Relaxed structures from a DFT study of La in place of Hf at the 180° domain wall on (010) in polar orthorhombic (Pca21) Hf0.5Zr0.5O2

They can include metastable forms and reference structures, such as a clean host or a free molecule. Learned potentials proposed many of the starting structures, and made any amorphous part.

The defect with the wall at one place (Hf35LaO144Zr36, charge -1), relaxed in r2SCAN+rVV10:
216
Lattice="5.0629 5.2509 0 -5.0629 5.2509 0 -0.0001 0.0004 45.5355" pbc="T T T"
O 1.212 3.772 0.004
O -1.299 4.103 0.027
O 3.764 4.103 0.027
O -3.865 6.317 0.026
O 1.198 6.317 0.026
O 1.212 9.023 0.004
Hf -0.003 2.555 1.211
Zr -2.496 5.345 1.233
Zr 2.567 5.345 1.233
Hf -0.003 7.806 1.211
O 1.726 1.953 2.241
O 1.726 7.204 2.241
O -0.801 6.056 2.278
O 4.262 6.056 2.278
O -0.876 3.464 2.8
O -3.41 4.544 2.848
O 1.653 4.544 2.848
O -0.877 8.715 2.8
Zr -2.597 2.796 3.886
Zr 2.466 2.796 3.886
Hf -0.067 5.132 3.902
Hf -0.067 10.383 3.902
O -1.304 1.457 4.892
O -3.851 6.475 4.889
O 1.212 6.475 4.889
O -1.304 6.708 4.892
O -1.306 4.071 5.249
O 3.757 4.071 5.249
O 1.209 3.859 5.25
O 1.209 9.11 5.25
Hf -0.05 2.491 6.249
Hf -0.05 7.742 6.249
Zr -2.58 5.435 6.256
Zr 2.483 5.435 6.256
O 1.773 1.979 7.223
O -0.748 5.995 7.248
O 4.315 5.995 7.248
O 1.773 7.229 7.223
O -0.76 3.375 7.924
O -0.76 8.626 7.924
O -3.302 4.599 7.951
O 1.761 4.599 7.95
Zr -2.593 2.812 8.938
Zr 2.47 2.812 8.938
Hf -0.063 5.111 8.944
Hf -0.063 10.362 8.944
O -1.311 1.43 9.903
O -3.857 6.496 9.901
O 1.205 6.495 9.901
O -1.311 6.681 9.903
O 1.196 3.873 10.296
O -1.32 4.053 10.295
O 3.743 4.052 10.295
O 1.197 9.124 10.297
Hf -0.061 2.482 11.279
Zr -2.592 5.439 11.288
Zr 2.471 5.439 11.288
Hf -0.06 7.732 11.28
O 1.774 1.982 12.239
O 1.775 7.233 12.24
O -0.747 5.987 12.267
O 4.318 5.986 12.265
O -0.758 3.367 12.954
O -3.3 4.602 12.982
O 1.763 4.601 12.981
O -0.755 8.617 12.955
Zr -2.6 2.812 13.972
Zr 2.464 2.809 13.972
Hf -0.069 5.106 13.978
Hf -0.069 10.359 13.977
O -1.316 1.427 14.921
O -3.861 6.493 14.926
O 1.201 6.494 14.924
O -1.316 6.677 14.928
O 1.186 3.869 15.32
O 3.731 4.049 15.315
O -1.332 4.05 15.317
O 1.186 9.123 15.326
Hf -0.07 2.477 16.312
Zr -2.601 5.434 16.328
Zr 2.465 5.435 16.32
Hf -0.07 7.73 16.312
O 1.755 1.975 17.276
O -0.759 5.987 17.295
O 4.31 5.979 17.28
O 1.758 7.226 17.27
O -0.78 3.373 17.967
O -3.302 4.605 18.019
O 1.738 4.595 17.997
O -0.774 8.623 17.97
Zr -2.611 2.793 19.009
Zr 2.464 2.807 19.004
Hf -0.076 5.093 19
Hf -0.079 10.367 19.016
O -1.317 1.427 19.921
O 1.185 1.239 20.012
O 1.188 6.474 19.979
O -1.328 6.668 19.957
O 1.176 3.832 20.331
O 3.708 4.085 20.318
O 1.164 9.082 20.343
O -1.326 4.029 20.352
Hf -0.087 2.492 21.362
Zr -2.584 5.403 21.36
Zr 2.396 5.416 21.372
Hf -0.105 7.713 21.368
O -0.886 5.997 22.389
O 3.903 6.29 22.399
O 1.541 1.741 22.529
O 1.464 7.063 22.526
O -3.09 4.339 22.922
O -0.953 8.626 22.877
O 1.729 4.505 23
O -0.646 3.373 23.081
Zr -2.409 2.656 24.016
La -4.945 5.295 24.01
Zr 2.566 2.739 24.1
Hf 0.044 5.204 24.058
O -1.187 6.718 25.181
O 1.233 3.78 25.277
O -1.23 4.181 25.326
O 1.268 6.371 25.325
O 1.368 8.889 25.335
O 3.748 4.072 25.357
O -1.303 1.518 25.469
O -3.684 6.575 25.574
Hf -0.013 2.742 26.544
Zr 2.476 5.161 26.526
Hf -0.038 7.934 26.469
Zr -2.584 5.11 26.559
O -1.753 3.325 27.617
O 0.772 4.47 27.616
O -1.755 8.528 27.594
O 0.727 9.733 27.572
O 0.79 7.071 28.136
O 0.729 1.854 28.242
O 3.295 5.929 28.235
O -1.736 5.956 28.195
Hf -0.005 0.125 29.21
Hf 0.001 5.386 29.213
Zr -2.543 7.718 29.2
Zr 2.534 7.698 29.2
O 1.254 3.815 30.248
O -1.259 4.03 30.244
O 3.798 4.027 30.25
O 1.25 9.056 30.227
O -1.293 1.393 30.616
O -3.84 6.427 30.623
O 1.22 6.438 30.599
O -1.291 6.65 30.598
Hf -0.015 2.76 31.561
Zr -2.548 5.071 31.565
Zr 2.512 5.073 31.569
Hf -0.018 8.015 31.559
O -1.837 3.276 32.576
O 0.685 4.499 32.607
O -1.836 8.53 32.578
O 0.686 9.747 32.603
O 0.665 1.884 33.284
O -1.851 5.897 33.303
O 3.21 5.893 33.311
O 0.67 7.132 33.275
Zr -2.559 7.688 34.249
Zr 2.505 7.687 34.248
Hf -0.025 0.139 34.258
Hf -0.026 5.391 34.258
O 1.237 3.819 35.263
O -1.279 4.003 35.259
O 3.784 4.003 35.26
O 1.237 9.069 35.261
O 1.217 6.441 35.649
O -1.299 1.381 35.652
O -3.845 6.44 35.65
O -1.299 6.633 35.65
Hf -0.025 2.761 36.596
Zr -2.558 5.063 36.601
Zr 2.505 5.064 36.601
Hf -0.026 8.013 36.596
O -1.844 3.279 37.607
O 0.677 4.494 37.634
O -1.844 8.53 37.607
O 0.677 9.745 37.634
O 0.653 1.879 38.305
O -1.867 5.895 38.331
O 3.196 5.894 38.331
O 0.654 7.13 38.305
Hf -0.047 0.131 39.291
Hf -0.047 5.382 39.291
Zr -2.579 7.69 39.283
Zr 2.483 7.69 39.283
O 1.216 3.801 40.31
O -1.299 4.016 40.308
O 3.764 4.016 40.308
O 1.216 9.052 40.31
O -1.315 1.403 40.666
O -3.862 6.412 40.663
O 1.201 6.412 40.663
O -1.316 6.654 40.666
Hf -0.03 2.741 41.639
Hf -0.03 7.992 41.639
Zr -2.563 5.078 41.655
Zr 2.5 5.078 41.655
O -1.735 3.339 42.716
O -1.736 8.59 42.716
O 0.794 4.398 42.766
O 0.794 9.649 42.766
O 0.697 1.812 43.273
O -1.83 5.924 43.312
O 3.233 5.924 43.312
O 0.697 7.063 43.273
Zr 2.385 2.53 44.303
Hf -0.106 5.317 44.328
Hf 4.957 5.317 44.328
Zr 2.385 7.781 44.303
O -1.318 1.559 45.527
O -1.318 6.81 45.527

The defect with the wall at one place (Hf35LaO144Zr36, charge -1), relaxed in r2SCAN+rVV10:
216
Lattice="5.0629 5.2509 0 -5.0629 5.2509 0 -0.0001 0.0004 45.5355" pbc="T T T"
O 1.218 3.782 0.006
O -1.292 4.114 0.024
O 3.771 4.113 0.024
O -3.863 6.327 0.021
O 1.2 6.327 0.021
O 1.218 9.033 0.006
Hf 0.003 2.562 1.206
Zr -2.494 5.354 1.226
Zr 2.569 5.354 1.226
Hf 0.003 7.812 1.206
O 1.733 1.959 2.237
O 1.733 7.21 2.237
O -0.793 6.059 2.272
O 4.27 6.059 2.272
O -0.862 3.465 2.8
O -3.395 4.551 2.846
O 1.667 4.551 2.846
O -0.862 8.716 2.8
Zr -2.585 2.8 3.88
Zr 2.478 2.8 3.88
Hf -0.056 5.136 3.896
Hf -0.056 10.387 3.896
O -1.292 1.46 4.887
O -3.838 6.478 4.885
O 1.225 6.478 4.885
O -1.292 6.711 4.887
O 1.222 3.862 5.247
O -1.292 4.074 5.245
O 3.771 4.074 5.246
O 1.222 9.113 5.247
Hf -0.035 2.493 6.241
Zr -2.566 5.437 6.249
Zr 2.497 5.437 6.249
Hf -0.035 7.744 6.241
O 1.789 1.981 7.217
O -0.731 5.997 7.243
O 4.332 5.997 7.243
O 1.789 7.232 7.217
O -0.742 3.376 7.919
O -3.283 4.601 7.946
O 1.78 4.601 7.946
O -0.742 8.626 7.919
Zr -2.574 2.813 8.93
Zr 2.489 2.813 8.93
Hf -0.044 5.111 8.936
Hf -0.044 10.362 8.936
O -1.291 1.429 9.896
O -3.837 6.496 9.894
O 1.225 6.496 9.895
O -1.291 6.68 9.897
O 1.217 3.873 10.291
O -1.298 4.052 10.289
O 3.765 4.052 10.29
O 1.218 9.124 10.291
Hf -0.038 2.48 11.27
Zr -2.57 5.439 11.279
Zr 2.493 5.439 11.279
Hf -0.038 7.731 11.27
O 1.8 1.982 12.23
O 1.8 7.233 12.232
O -0.722 5.984 12.259
O 4.344 5.983 12.256
O -0.73 3.364 12.948
O -3.273 4.6 12.976
O 1.791 4.599 12.975
O -0.728 8.614 12.95
Zr -2.574 2.811 13.963
Zr 2.49 2.808 13.963
Hf -0.043 5.103 13.968
Hf -0.042 10.356 13.967
O -1.29 1.423 14.909
O -3.833 6.494 14.911
O 1.228 6.493 14.913
O -1.289 6.671 14.92
O 1.214 3.87 15.314
O -1.303 4.047 15.311
O 3.761 4.041 15.31
O 1.215 9.125 15.32
Hf -0.04 2.471 16.299
Zr -2.573 5.434 16.314
Zr 2.497 5.433 16.309
Hf -0.039 7.726 16.298
O 1.804 7.23 17.245
O 1.798 1.98 17.255
O -0.723 5.984 17.288
O 4.362 5.961 17.255
O -0.742 3.37 17.957
O -3.267 4.612 18.017
O 1.783 4.595 17.996
O -0.722 8.61 17.973
Zr -2.591 2.805 18.99
Zr 2.499 2.8 18.994
Hf -0.047 5.085 18.99
Hf -0.052 10.361 19.009
O -1.304 1.418 19.841
O 1.21 6.495 19.932
O -3.841 6.5 19.983
O -1.303 6.649 19.956
O 1.217 3.844 20.332
O -1.294 4.005 20.349
O 3.748 4.037 20.317
O 1.211 9.12 20.372
Hf -0.053 2.462 21.32
Zr -2.538 5.41 21.349
Zr 2.442 5.426 21.328
Hf -0.041 7.705 21.346
O 4.174 6.045 22.159
O -0.696 5.91 22.294
O 1.714 7.162 22.383
O 1.666 1.793 22.473
O -2.988 4.45 23.028
O 1.828 4.532 23.029
O -0.832 8.517 22.953
O -0.606 3.249 23.101
Hf 0.042 5.119 24.032
La -4.97 5.26 24.012
Zr -2.454 2.736 24.079
Zr 2.559 2.772 24.09
O 1.363 6.389 25.121
O -1.111 6.703 25.082
O 1.22 3.818 25.344
O -1.229 1.576 25.402
O -1.235 4.169 25.364
O -3.596 6.568 25.434
O 3.729 4.031 25.491
O 1.343 8.937 25.469
Zr 2.52 5.369 26.512
Hf -0.048 7.805 26.465
Hf 0.084 2.648 26.58
Zr -2.488 5.247 26.564
O -1.218 6.304 27.79
O 1.283 6.872 27.768
O -1.123 3.644 27.886
O 1.4 4.26 27.852
O 3.772 6.255 27.931
O 1.217 1.633 27.985
O -3.585 4.321 27.982
O -1.011 8.844 27.969
Zr -2.491 2.616 29.076
Hf 0.047 5.239 29.073
Hf -4.999 5.265 29.108
Zr -2.438 7.909 29.094
O 1.278 3.704 30.295
O -1.235 4.196 30.314
O 1.278 8.927 30.349
O 3.82 4.214 30.358
O 1.142 6.352 30.416
O -1.403 1.553 30.518
O -1.374 6.77 30.457
O -3.949 6.346 30.564
Hf -0.049 2.736 31.558
Zr -2.605 5.125 31.575
Zr 2.448 5.167 31.57
Hf -0.076 7.994 31.567
O -1.787 3.34 32.62
O 0.719 4.481 32.624
O -1.813 8.586 32.609
O 0.727 9.71 32.663
O 0.723 1.859 33.238
O -1.782 5.969 33.241
O 0.757 7.082 33.187
O 3.275 5.956 33.259
Hf -0.028 5.392 34.24
Zr -2.565 7.724 34.235
Zr 2.506 7.725 34.23
Hf -0.027 0.146 34.252
O 1.226 3.825 35.267
O -1.288 4.043 35.269
O 3.774 4.041 35.27
O 1.229 9.067 35.276
O -1.314 1.417 35.639
O -3.857 6.447 35.641
O 1.201 6.447 35.623
O -1.311 6.664 35.628
Hf -0.035 2.776 36.596
Zr -2.568 5.086 36.601
Zr 2.492 5.091 36.598
Hf -0.038 8.024 36.595
O -1.841 3.302 37.614
O 0.678 4.508 37.637
O -1.846 8.552 37.61
O 0.678 9.757 37.64
O 0.656 1.892 38.3
O -1.861 5.918 38.323
O 3.2 5.916 38.325
O 0.661 7.141 38.295
Hf -0.049 0.147 39.287
Hf -0.049 5.398 39.288
Zr -2.582 7.709 39.278
Zr 2.482 7.708 39.279
O 1.214 3.816 40.31
O -1.3 4.035 40.308
O 3.762 4.034 40.308
O 1.214 9.066 40.31
O -1.319 1.421 40.663
O -3.865 6.426 40.66
O 1.198 6.426 40.659
O -1.319 6.673 40.662
Hf -0.03 2.755 41.636
Hf -0.03 8.006 41.636
Zr -2.564 5.095 41.651
Zr 2.499 5.095 41.651
O -1.731 3.357 42.717
O -1.731 8.608 42.717
O 0.8 4.408 42.767
O 0.8 9.659 42.767
O 0.7 1.824 43.269
O -1.826 5.941 43.307
O 3.237 5.94 43.307
O 0.7 7.075 43.269
Zr 2.387 2.543 44.298
Hf -0.105 5.329 44.323
Hf 4.957 5.329 44.323
Zr 2.388 7.794 44.298
O -1.317 1.57 45.525
O -1.317 6.821 45.524
